Relaxed surfaces of Ca5Sc2O8 (C2/m)

Miller indices refer to the conventional cell with roughly a = 11.6 Å, b = 6.7 Å, c = 5.8 Å, beta = 110.5°. A slab's termination, or an adsorbate's site, needn't be the most stable one. Unless it was free, the lattice is the bulk crystal's, which may come from another functional.

A (221) slab (25 Ca, 40 O and 10 Sc atoms), relaxed in r2SCAN:
75
Lattice="6.6423 0 0 0.0939 13.2409 0 0 0 24.8631" pbc="T T F"
O 1.686 11.641 7.613
Ca 6.487 3.533 7.69
O 4.584 4.817 7.74
Ca 3.166 6.759 7.659
Ca 6.525 9.957 7.698
Ca 3.165 0.102 7.772
O 1.578 1.816 7.771
O 1.786 8.686 7.801
O 4.842 11.656 7.804
Ca 6.572 0.04 7.87
Sc 3.167 3.412 7.921
O 1.729 4.826 7.878
O 4.807 1.818 7.956
O 4.625 8.617 7.963
Sc 3.143 10.133 8.021
O 3.253 3.359 9.925
O 3.209 6.805 10.047
Sc 4.857 8.389 10.028
O 6.296 9.839 10.043
O 3.361 0.376 10.089
Ca 1.509 1.777 10.142
Sc 4.812 1.807 10.13
O 6.411 3.416 10.086
Ca 1.494 5.131 10.127
Ca 4.821 5.135 10.069
Ca 1.464 8.433 10.051
O 3.33 9.932 10.066
Ca 4.91 11.728 10.104
O 6.307 0.313 10.174
O 6.415 6.833 10.35
O 4.856 8.384 12.192
O 4.95 1.639 12.315
Sc 6.464 0.138 12.405
Ca 3.073 0.192 12.392
O 1.235 1.599 12.424
Ca 6.427 3.487 12.432
O 4.976 5.374 12.439
O 1.412 8.414 12.44
Ca 3.152 10.107 12.432
Ca 6.474 10.107 12.432
O 4.893 11.8 12.423
O 1.261 5.334 12.548
Ca 3.138 6.781 12.471
Sc 6.389 6.835 12.458
O 1.449 11.83 12.671
O 6.438 0.14 14.513
Ca 4.718 1.842 14.736
Sc 1.399 5.166 14.733
Ca 4.702 5.196 14.721
O 6.546 6.66 14.689
O 3.002 0.169 14.816
Ca 1.39 1.839 14.794
O 6.442 3.558 14.777
O 2.85 6.597 14.775
Ca 1.394 8.486 14.759
O 2.975 10.282 14.797
O 6.652 10.375 14.82
Sc 1.448 11.825 14.835
Ca 4.841 11.781 14.812
O 2.958 3.614 14.938
Sc 3.162 10.081 16.842
Sc 3.044 3.561 16.942
O 1.404 5.155 16.907
O 1.68 11.597 16.9
O 4.482 2.147 16.985
Ca 6.282 6.934 16.993
O 1.627 2.156 17.123
O 4.633 5.157 17.092
Ca 3.046 6.871 17.091
O 1.463 8.559 17.059
O 4.519 11.529 17.062
Ca 3.045 0.215 17.204
Ca 6.367 3.44 17.173
O 4.619 8.573 17.25
Ca 6.422 10.257 17.165

A (20-1) slab (15 Ca, 24 O and 6 Sc atoms), relaxed in r2SCAN with the first 15 atoms held:
45
Lattice="6.5383 0 0 -3.2692 6.6768 0 0 0 27.1052" pbc="T T F"
Ca 3.269 0 12.222
O 1.75 1.909 12.217
O 4.788 1.909 12.217
Sc 0 3.287 12.216
Sc 3.269 3.39 12.228
O -1.519 4.768 12.226
O 1.519 4.768 12.226
O 3.269 3.369 14.26
O 0 3.332 14.517
O 3.269 0.028 14.633
Ca 1.635 1.68 14.575
Ca 4.904 1.68 14.575
Ca -1.683 5.018 14.575
Ca 1.683 5.018 14.575
O 3.269 6.668 14.89
Ca 3.269 3.308 7.401
Sc 0 0.063 7.608
O 1.807 1.368 7.56
O 4.731 1.368 7.56
O -1.765 5.284 7.556
O 1.765 5.284 7.556
Sc 0 6.58 7.659
O 0 0.037 9.591
O 0 6.632 9.784
Ca 1.595 1.685 9.859
Ca 4.944 1.685 9.859
O 3.269 3.344 9.908
Ca -1.651 4.981 9.861
Ca 1.651 4.981 9.861
O 0 3.314 10.188
O 1.549 1.446 16.939
O 4.989 1.446 16.939
Ca 0 3.363 16.896
O -1.512 5.269 16.934
O 1.512 5.269 16.934
Sc 3.269 6.648 16.943
Sc 3.269 0.071 16.956
O 0 0.003 19.099
O 3.269 0.038 19.055
Ca 1.668 1.736 19.235
Ca 4.87 1.736 19.235
O 0 3.358 19.173
Ca -1.672 4.98 19.233
Ca 1.672 4.98 19.233
O 3.269 3.358 19.596
